Relaxed surfaces of SnGe2S4Pb (Pm)

Miller indices refer to the conventional cell with roughly a = 11.2 Å, b = 3.9 Å, c = 4.3 Å, beta = 90.1°. A slab's termination, or an adsorbate's site, needn't be the most stable one. Unless it was free, the lattice is the bulk crystal's, which may come from another functional.

A (201) slab (8 Ge, 4 Pb, 16 S and 4 Sn atoms), relaxed in r2SCAN+rVV10 with the first 12 atoms held:
32
Lattice="3.8976 0 0 0 14.2559 0 0 0 27.8367" pbc="T T F"
S 0 2.185 11.837
S 1.949 9.633 11.771
S 0 12.616 11.918
S 1.949 5.302 12.239
Pb 0 10.707 13.879
Ge 1.949 0.134 13.958
Sn 0 7.099 13.978
Ge 1.949 3.661 14.117
S 1.949 12.284 15.145
S 0 4.835 15.211
S 0 1.01 15.292
S 1.949 7.952 15.613
Ge 1.949 8.953 7.291
Sn 0 1.649 7.4
Ge 1.949 12.267 8.3
S 1.949 6.99 8.465
S 0 10 8.552
S 0 13.767 8.799
S 1.949 2.556 8.885
Pb 0 7.842 10.265
Sn 0 4.44 10.608
Ge 1.949 11.656 10.826
Ge 1.949 0.981 10.868
Pb 0 13.303 17.226
Sn 0 10.006 17.431
Ge 1.949 3.927 17.54
Ge 1.949 6.618 17.509
S 1.949 0.884 18.463
S 0 7.608 18.557
S 1.949 10.893 18.814
S 0 4.105 19.062
Pb 0 1.645 20.128

A (201) slab (12 Ge, 6 Pb, 24 S and 6 Sn atoms), relaxed in r2SCAN+rVV10 with the first 16 atoms held:
48
Lattice="3.8976 0 0 0 14.2559 0 0 0 34.5845" pbc="T T F"
Ge 1.949 0.134 13.958
Sn 0 7.099 13.978
Ge 1.949 3.661 14.117
S 1.949 12.284 15.145
S 0 4.835 15.211
S 0 1.01 15.292
S 1.949 7.952 15.613
Ge 1.949 2.784 17.332
Pb 0 13.357 17.253
Sn 0 9.75 17.352
Ge 1.949 6.311 17.491
S 1.949 0.678 18.519
S 0 7.486 18.585
S 0 3.661 18.666
S 1.949 10.602 18.987
Pb 0 1.752 20.627
Ge 1.949 8.99 7.299
Sn 0 1.658 7.387
Ge 1.949 12.292 8.315
S 1.949 7.03 8.477
S 0 10.033 8.564
S 0 13.796 8.812
S 1.949 2.583 8.866
Pb 0 7.875 10.28
Sn 0 4.483 10.615
Ge 1.949 1.027 10.829
Ge 1.949 11.704 10.841
S 0 2.224 11.817
S 1.949 9.683 11.777
S 0 12.629 11.95
S 1.949 5.275 12.258
Pb 0 10.648 13.917
Ge 1.949 5.516 20.68
Ge 1.949 8.918 20.749
Sn 0 12.338 20.733
S 1.949 3.401 21.82
S 0 10.044 21.856
S 0 6.306 21.99
S 1.949 13.112 22.321
Pb 0 4.318 23.894
Sn 0 0.996 24.136
Ge 1.949 9.115 24.249
Ge 1.949 11.816 24.248
S 1.949 6.142 25.176
S 0 12.847 25.263
S 1.949 1.875 25.513
S 0 9.327 25.771
Pb 0 6.876 26.85
